Relaxed point defects in GeCaN2 (I-42d)

Each is one defect in a periodic cell, named by the atoms that it adds and removes. Nearby atoms may have rearranged, and its site needn't be the most stable one. Unless it was free, the lattice is the bulk crystal's, which may come from another functional.

One N vacancy (Ca16Ge16N31, charge +3), relaxed in r2SCAN:
63
Lattice="5.4186 5.4186 -7.1573 5.4186 5.4186 7.1573 5.4186 -5.4186 -7.1573" pbc="T T T"
N 9.6 1.752 -11.543
Ge 8.141 2.705 -10.701
N 9.042 -1.361 -9.776
Ge 8.101 -0.016 -8.894
Ca 10.714 2.714 -8.754
N 12.15 4.526 -8.203
N 6.704 -0.967 -8.063
N 9.395 0.906 -7.9
N 6.898 4.606 -7.777
Ca 13.484 2.664 -7.351
Ca 8.149 -2.609 -7.125
Ca 8.089 2.675 -6.949
N 9.971 4.036 -6.33
N 6.313 1.291 -6.173
N 11.804 1.325 -6.228
Ca 8.182 -0.001 -5.504
Ca 8.236 5.376 -5.5
Ge 10.862 2.705 -5.372
Ge 5.395 2.679 -5.329
Ge 5.231 -2.462 -5.227
Ca 13.552 5.402 -5.205
N 6.95 -2.018 -4.908
N 6.769 3.71 -4.58
N 9.425 1.816 -4.537
N 9.519 7.15 -4.465
N 12.156 3.617 -4.376
N 4.141 1.778 -4.298
Ca 10.785 0.023 -3.774
Ge 8.093 2.774 -3.624
Ge 8.157 8.093 -3.621
Ca 5.531 0.049 -3.517
Ge 2.714 2.7 -3.524
Ca 10.833 5.414 -3.533
Ca 5.488 5.377 -3.33
N 9.034 -1.289 -2.797
N 3.664 -1.325 -2.702
N 9.032 4.112 -2.735
N 12.659 6.732 -2.717
N 7.214 1.472 -2.615
N 7.174 6.91 -2.592
Ca 10.846 2.73 -2.051
Ca 10.874 8.106 -2.001
Ge 2.745 0.033 -1.771
Ge 8.119 0.043 -1.85
Ge 8.136 5.472 -1.827
Ca 5.352 2.688 -1.731
N 9.579 0.948 -0.953
N 6.716 4.532 -1.039
N 9.548 6.391 -1.008
N 4.008 0.953 -0.763
Ca 8.103 2.743 -0.191
Ge 10.646 10.544 -0.184
Ge 5.466 0.021 -0.008
Ge 5.443 5.406 0.009
Ge 10.811 5.446 -0.025
N 6.441 1.344 0.884
N 4.55 4.019 0.894
N 9.782 4.139 0.894
N 9.784 9.374 0.872
Ge 5.467 2.661 1.791
Ca 8.121 5.466 2.005
N 6.752 3.61 2.778
N 7.18 6.694 4.426

One N vacancy (Ca16Ge16N31, charge -3), loosely relaxed in r2SCAN:
63
Lattice="5.4186 5.4186 -7.1573 5.4186 5.4186 7.1573 5.4186 -5.4186 -7.1573" pbc="T T T"
Ca 10.918 0.295 -10.856
Ge 8.121 -2.566 -10.425
N 9.118 -0.929 -10.278
Ca 10.782 2.915 -9.108
Ge 8.235 0.114 -9.03
N 9.71 0.981 -8.217
N 6.959 -0.842 -7.978
N 12.278 4.453 -7.987
N 7.236 4.137 -7.448
Ge 5.487 0.084 -7.201
Ge 5.626 5.44 -7.053
Ge 10.885 5.373 -7.139
Ca 8.313 2.33 -6.885
N 9.986 3.941 -6.351
N 11.778 1.221 -6.038
N 6.346 1.251 -6.023
Ge 5.488 -2.549 -5.575
Ca 13.705 5.236 -5.467
Ge 5.333 2.708 -5.369
Ca 8.128 5.12 -5.438
Ca 8.035 -0.252 -5.292
Ge 10.855 2.696 -5.287
N 3.987 -3.524 -4.698
N 9.192 7.238 -4.699
N 9.327 1.75 -4.587
N 3.962 1.872 -4.392
N 6.593 3.638 -4.297
N 12.07 3.643 -4.284
N 6.551 -1.72 -4.131
Ca 10.802 0.055 -3.709
Ge 8.049 2.693 -3.557
Ca 10.851 5.624 -3.607
Ge 8.065 -2.661 -3.52
Ca 5.363 0.194 -3.467
N 3.513 -1.199 -2.922
N 9.063 4.135 -2.903
N 9.094 -1.257 -2.776
N 12.625 6.928 -2.566
N 7.189 1.412 -2.525
N 7.235 6.883 -2.454
Ca 5.339 2.905 -1.964
Ge 8.217 5.402 -1.82
Ge 8.197 0.047 -1.685
Ca 10.809 2.796 -1.723
Ge 2.658 -0.227 -1.558
Ca 10.976 8.412 -1.551
N 9.695 6.389 -1.171
N 4.172 0.852 -1.006
N 6.895 4.471 -0.872
N 9.383 0.968 -0.613
Ca 2.609 2.509 -0.151
Ca 8.079 7.931 -0.152
Ge 5.506 5.415 -0.037
Ca 8.074 2.667 0.275
N 9.913 9.21 0.529
N 4.45 3.992 0.644
N 9.825 4.265 0.805
N 6.287 1.214 1.124
Ge 5.281 2.687 1.714
Ca 8.185 5.401 2.018
N 6.639 3.619 2.618
Ge 8.075 2.725 3.488
N 6.487 6.157 5.366

One Ge vacancy (Ca16Ge15N32, charge -4), relaxed in r2SCAN:
63
Lattice="5.4186 5.4186 -7.1573 5.4186 5.4186 7.1573 5.4186 -5.4186 -7.1573" pbc="T T T"
N 9.552 1.718 -11.569
N 9.009 -1.39 -9.688
Ca 10.779 2.802 -9.234
Ge 8.083 0.065 -8.942
N 9.578 0.965 -8.176
N 12.111 4.477 -8.192
N 6.758 -0.891 -8.05
N 7.174 4.333 -7.86
Ca 13.389 2.593 -7.349
Ge 10.833 0.001 -7.16
Ge 5.416 0 -7.12
Ca 8.248 2.559 -6.965
N 6.501 -3.661 -6.457
N 9.944 4.082 -6.26
N 6.358 1.285 -6.136
N 11.799 1.253 -6.141
Ca 7.773 5.413 -5.854
Ca 13.897 5.428 -5.85
Ge 5.486 -2.691 -5.352
Ge 10.901 2.749 -5.377
Ge 5.349 2.691 -5.35
Ca 8.027 -0.052 -5.094
N 9.444 1.826 -4.631
N 12.281 3.693 -4.555
N 9.391 7.144 -4.554
N 6.702 3.703 -4.414
N 6.681 -1.802 -4.186
N 4.154 1.802 -4.184
Ca 10.836 0 -3.849
Ca 5.417 -0.001 -3.566
Ge 8.149 2.751 -3.627
Ca 10.835 5.418 -3.595
Ge 13.521 8.088 -3.628
Ge 13.504 2.73 -3.533
Ge 8.168 8.108 -3.533
Ca 5.416 5.417 -3.313
N 3.612 -1.264 -2.974
N 7.222 1.265 -2.975
N 9.121 -1.287 -2.738
N 9.112 3.979 -2.61
N 12.557 6.86 -2.614
N 7.242 6.809 -2.534
Ca 5.472 2.615 -2.072
Ge 2.724 -0.068 -1.807
Ge 8.108 0.068 -1.808
Ge 8.166 5.356 -1.782
Ca 10.838 2.357 -1.303
Ca 10.83 8.479 -1.301
N 4.136 0.942 -1.029
N 6.668 4.456 -1.02
N 9.487 6.311 -0.883
N 9.075 1.084 -0.701
Ca 2.859 2.829 -0.195
Ge 5.416 0 -0.04
Ca 8.003 2.862 0.189
N 9.75 9.081 0.705
N 6.308 1.339 0.894
N 9.895 4.135 1.024
N 4.451 4.166 1.017
Ge 5.351 2.67 1.779
Ca 8.225 5.474 2.061
N 6.808 3.595 2.523
N 7.132 6.706 4.417

One interstitial Ca atom (Ca17Ge16N32, charge +2), relaxed in r2SCAN:
65
Lattice="5.4186 5.4186 -7.1573 5.4186 5.4186 7.1573 5.4186 -5.4186 -7.1573" pbc="T T T"
Ge 10.804 0.039 -14.186
N 9.551 1.799 -11.514
Ge 8.117 2.538 -10.593
N 8.999 -1.486 -9.744
Ca 10.923 2.542 -8.994
Ge 8.022 -0.116 -8.942
N 9.372 0.896 -8.163
N 12.117 4.519 -8.149
N 6.787 -0.984 -7.854
N 6.811 4.468 -7.7
Ge 10.727 0.041 -7.265
Ca 13.616 2.946 -7.256
Ca 8.298 2.754 -7.058
N 11.678 1.583 -6.647
N 6.288 1.51 -6.498
N 6.319 -3.912 -6.328
N 9.942 4.245 -6.049
Ca 7.985 0.04 -5.568
Ge 5.432 2.716 -5.353
Ge 10.857 2.729 -5.425
Ge 5.428 -2.635 -5.308
Ca 7.967 5.458 -5.344
Ca 13.49 5.451 -5.136
N 9.448 1.73 -4.685
N 9.46 7.249 -4.664
N 6.789 -1.701 -4.402
N 4.16 1.694 -4.421
N 12.207 3.52 -4.416
N 6.766 3.588 -4.373
Ca 10.709 5.35 -3.811
Ca 10.691 -0.086 -3.667
Ge 2.734 2.586 -3.559
Ge 8.207 2.655 -3.633
Ca 5.327 5.32 -3.568
Ca 5.637 -0.077 -3.144
N 7.214 6.639 -2.995
N 12.511 6.55 -2.83
N 7.325 1.342 -2.661
N 9.146 3.941 -2.658
N 9.098 -1.53 -2.493
N 3.567 -1.557 -2.315
Ge 8.126 5.36 -2.03
Ca 5.471 2.697 -1.917
Ge 8.2 -0.042 -1.775
Ca 11.005 2.643 -1.764
Ca 10.973 8.036 -1.633
Ge 2.663 -0.042 -1.506
N 9.566 0.891 -0.952
N 6.735 4.518 -1.001
N 9.392 6.31 -0.966
N 4.117 0.961 -0.92
Ca 8.193 2.621 -0.164
Ge 5.44 0.048 0.044
Ge 10.79 5.426 0.002
Ca 2.856 2.721 0.15
Ca 7.957 5.536 0.683
N 6.441 1.403 0.865
N 4.573 4.205 1.038
N 9.828 4.157 1.029
N 9.861 9.594 1.123
Ge 5.51 2.742 1.783
N 6.852 3.625 2.759
Ca 8.549 5.092 3.019
Ge 2.759 2.704 3.529
N 7.227 6.542 4.417

One interstitial Ge atom (Ca16Ge17N32, charge +4), loosely relaxed in r2SCAN:
65
Lattice="5.4186 5.4186 -7.1573 5.4186 5.4186 7.1573 5.4186 -5.4186 -7.1573" pbc="T T T"
Ge 10.833 0.007 -14.255
N 9.323 1.839 -11.808
Ca 10.814 0.025 -10.948
N 9.174 -1.422 -9.949
Ge 8.158 -0.078 -9.067
Ca 10.821 2.597 -8.696
N 6.754 -1.063 -8.293
N 9.397 0.857 -8.049
N 6.702 4.464 -8.019
N 12.207 4.551 -7.943
Ca 8.075 -2.76 -7.221
Ge 10.826 0.001 -7.211
Ca 8.105 2.701 -7.181
Ge 10.831 5.424 -6.962
N 11.73 1.431 -6.41
N 6.338 1.171 -6.332
N 6.338 -4.053 -6.146
N 9.893 4.048 -6.144
Ge 5.313 -2.715 -5.409
Ge 5.489 2.734 -5.409
Ca 8.354 -0.025 -5.304
Ge 10.849 2.664 -5.338
Ca 8.136 5.433 -5.346
Ca 13.502 5.366 -5.347
Ge 5.388 0.005 -5.206
N 6.857 3.597 -4.586
N 6.448 -1.491 -4.466
N 4.312 1.508 -4.507
N 12.257 3.53 -4.453
N 9.364 7.303 -4.492
N 9.56 1.744 -4.332
Ca 10.821 5.437 -3.763
Ge 2.776 2.623 -3.562
Ge 8.145 2.725 -3.556
Ge 13.5 8.114 -3.554
Ge 8.047 -2.649 -3.546
Ca 10.83 0.02 -3.298
N 9.053 4.16 -2.77
N 8.943 -1.263 -2.741
N 12.598 6.689 -2.741
N 7.061 6.841 -2.748
Ca 5.424 -0.019 -2.579
N 3.614 -1.504 -2.508
N 7.209 1.49 -2.518
Ca 10.824 2.691 -2.102
Ca 10.849 8.184 -2.083
Ge 8.086 5.482 -1.893
Ge 2.691 -0.083 -1.708
Ge 8.147 0.082 -1.713
Ca 5.435 2.842 -1.585
N 9.51 6.483 -1.165
N 9.572 0.961 -0.908
N 4.067 0.877 -0.816
N 6.88 4.553 -0.821
Ge 10.844 5.43 -0.529
Ca 8.174 8.155 -0.07
Ca 8.144 2.674 0.008
N 4.498 4.001 0.751
N 9.899 4.257 0.794
N 6.337 1.367 1.049
N 9.893 9.476 0.976
Ge 5.376 2.766 1.823
Ca 7.857 5.405 1.781
N 6.65 3.681 2.855
N 7.298 6.692 4.457

One interstitial Ge atom (Ca16Ge17N32, charge +2), loosely relaxed in r2SCAN:
65
Lattice="5.4186 5.4186 -7.1573 5.4186 5.4186 7.1573 5.4186 -5.4186 -7.1573" pbc="T T T"
Ca 10.66 0.086 -10.869
Ge 8.14 2.628 -10.707
N 9.097 -1.532 -9.926
Ge 8.143 -0.155 -9.056
Ca 10.998 2.468 -8.661
N 9.505 0.794 -8.225
N 6.87 -1 -7.981
N 6.866 4.523 -7.83
N 12.303 4.55 -7.779
Ge 5.474 -5.241 -7.199
Ca 8.267 2.676 -7.171
Ge 10.796 -0.001 -7.147
Ge 10.837 5.523 -7.009
N 11.696 1.532 -6.466
N 6.36 -3.855 -6.331
N 6.212 1.424 -6.336
N 9.876 4.202 -6.118
Ge 5.402 2.997 -5.512
Ge 5.416 -2.575 -5.365
Ge 10.793 2.753 -5.366
Ca 7.962 5.403 -5.371
Ca 7.958 -0.028 -5.312
Ca 13.345 5.396 -5.269
Ge 5.045 0.49 -4.949
N 3.92 -3.522 -4.777
N 9.356 1.764 -4.666
N 9.36 7.213 -4.646
N 6.689 -1.783 -4.284
N 6.654 3.614 -4.314
N 12.032 3.566 -4.239
Ca 10.626 0.01 -3.551
Ge 8.111 2.628 -3.576
Ca 10.627 5.439 -3.62
Ge 8.091 8.048 -3.556
N 12.635 6.55 -2.872
N 7.14 6.619 -2.779
N 7.24 1.256 -2.654
Ca 5.611 -0.437 -2.605
N 9.032 3.922 -2.61
N 9.022 -1.51 -2.529
N 3.628 -1.694 -2.342
Ca 11.048 2.708 -2.015
Ca 11.029 8.194 -1.954
Ge 2.753 -0.114 -1.774
Ca 5.574 2.749 -1.835
Ge 8.097 5.335 -1.824
Ge 8.224 -0.024 -1.697
N 9.61 6.363 -1.312
N 9.686 0.988 -1.186
N 4.172 0.906 -1.026
N 6.886 4.489 -0.649
Ge 10.857 5.456 -0.326
Ca 8.333 8.134 -0.113
Ca 8.313 2.665 -0.026
Ca 2.883 2.683 0.081
N 6.366 1.515 0.895
N 9.886 9.806 0.941
N 9.931 4.39 0.952
N 4.494 4.216 1.101
Ca 7.729 5.37 1.747
Ge 5.414 2.774 1.874
N 9.215 7.38 2.043
N 6.65 3.623 3.003
Ge 8.113 8.018 3.468
N 7.313 6.503 4.222

Ca in place of one Ge atom (Ca17Ge15N32, charge -2), relaxed in r2SCAN:
64
Lattice="5.4186 5.4186 -7.1573 5.4186 5.4186 7.1573 5.4186 -5.4186 -7.1573" pbc="T T T"
N 9.512 1.761 -11.756
Ca 10.831 -0.004 -10.8
Ge 13.561 2.739 -10.668
N 9.077 -1.381 -9.783
Ge 8.148 0.02 -8.957
Ca 10.81 2.755 -9.015
N 6.967 4.174 -8.193
N 6.768 -0.895 -8.08
N 9.492 0.969 -8.057
N 12.16 4.53 -8.111
Ca 13.542 2.722 -7.387
Ca 16.245 5.413 -7.161
Ca 8.126 2.687 -6.925
N 11.813 1.353 -6.263
N 6.3 1.33 -6.21
N 9.946 4.079 -6.222
N 6.652 -3.872 -6.127
Ge 10.864 2.694 -5.356
Ge 5.542 -2.666 -5.35
Ca 8.071 -0.033 -5.312
Ge 5.293 2.672 -5.338
Ca 13.472 5.347 -5.258
Ca 8.18 5.495 -5.306
N 6.744 3.661 -4.585
N 9.457 1.762 -4.544
N 6.76 -1.712 -4.273
N 4.082 1.704 -4.266
N 12.112 3.589 -4.299
N 9.549 7.237 -4.337
Ge 8.091 2.716 -3.656
Ca 5.418 -0.007 -3.593
Ca 10.821 5.415 -3.559
Ca 10.82 0.005 -3.526
Ge 2.698 2.668 -3.503
N 3.714 -1.34 -2.891
N 7.124 1.326 -2.904
N 12.671 6.69 -2.853
N 9.009 4.119 -2.829
N 9.08 -1.34 -2.566
N 7.179 6.784 -2.645
Ca 5.455 2.653 -1.861
Ca 10.779 2.767 -1.875
Ca 10.93 8.07 -1.893
Ge 2.75 -0.129 -1.813
Ge 8.085 0.117 -1.827
Ge 8.108 5.392 -1.806
N 9.303 1.237 -1.083
N 9.503 6.319 -0.961
N 4.093 0.886 -0.947
N 6.765 4.45 -0.897
Ca 2.738 2.706 -0.218
Ge 5.423 0.003 -0.005
Ge 5.422 5.422 0.001
Ge 10.833 5.424 0
Ca 8.149 2.725 0.201
N 6.326 1.355 0.916
N 4.455 4.08 0.907
N 9.945 4.106 0.955
N 9.586 9.305 1.073
Ge 5.399 2.725 1.798
Ca 8.164 5.446 1.876
N 6.781 3.653 2.653
Ge 8.169 2.694 3.502
N 7.179 6.731 4.576

Ge in place of one Ca atom (Ca15Ge17N32, charge +2), loosely relaxed in r2SCAN:
64
Lattice="5.4186 5.4186 -7.1573 5.4186 5.4186 7.1573 5.4186 -5.4186 -7.1573" pbc="T T T"
N 9.619 1.664 -11.398
Ge 13.478 2.667 -10.763
Ge 8.086 2.704 -10.623
Ge 10.518 0.376 -10.249
N 9.096 -1.128 -10.108
Ge 8.075 -0.002 -8.955
Ca 10.984 2.906 -8.936
N 9.759 0.85 -8.444
N 6.881 4.508 -7.966
N 6.922 -0.938 -7.868
N 12.305 4.501 -7.85
Ca 8.223 2.685 -7.271
Ge 5.412 -0.016 -7.128
N 6.371 -4.018 -6.283
N 6.347 1.392 -6.287
N 11.719 1.377 -6.257
N 9.854 4.128 -6.247
Ge 5.392 2.741 -5.371
Ge 10.773 2.739 -5.374
Ge 5.443 -2.741 -5.324
Ca 8.015 -0.062 -5.276
Ca 13.637 5.336 -5.314
Ca 7.885 5.319 -5.158
N 3.967 1.759 -4.617
N 9.381 1.758 -4.595
N 9.322 7.201 -4.63
N 12.155 3.644 -4.459
N 6.623 -1.777 -4.26
N 6.562 3.595 -4.199
Ca 10.783 5.487 -3.765
Ge 8.112 2.654 -3.559
Ca 10.816 0.044 -3.514
Ca 5.313 0.096 -3.491
N 7.005 6.514 -2.818
N 9.027 -1.469 -2.667
N 9.075 4.039 -2.74
N 3.656 -1.401 -2.612
N 7.219 1.301 -2.621
N 12.546 6.808 -2.555
Ca 5.477 2.845 -2.027
Ge 8.1 5.297 -1.782
Ge 8.161 -0.07 -1.75
Ge 2.773 0.026 -1.749
Ca 10.901 2.782 -1.665
Ca 10.795 8.152 -1.555
N 4.253 0.972 -1.068
N 9.585 0.904 -1.016
N 9.411 6.292 -0.876
N 6.838 4.405 -0.745
Ca 8.092 2.551 -0.084
Ge 0.054 0.024 -0.012
Ge 5.464 5.397 0.023
Ge 5.45 0.048 0.054
Ca 2.841 2.575 0.076
Ca 8.14 8.088 0.182
N 9.901 3.947 0.842
N 9.945 9.45 0.762
N 4.46 4.133 0.941
N 6.358 1.32 1.094
Ca 8.091 5.312 1.628
Ge 5.398 2.75 1.83
N 6.774 3.642 2.753
Ge 8.103 8.096 3.503
N 7.244 6.843 4.572
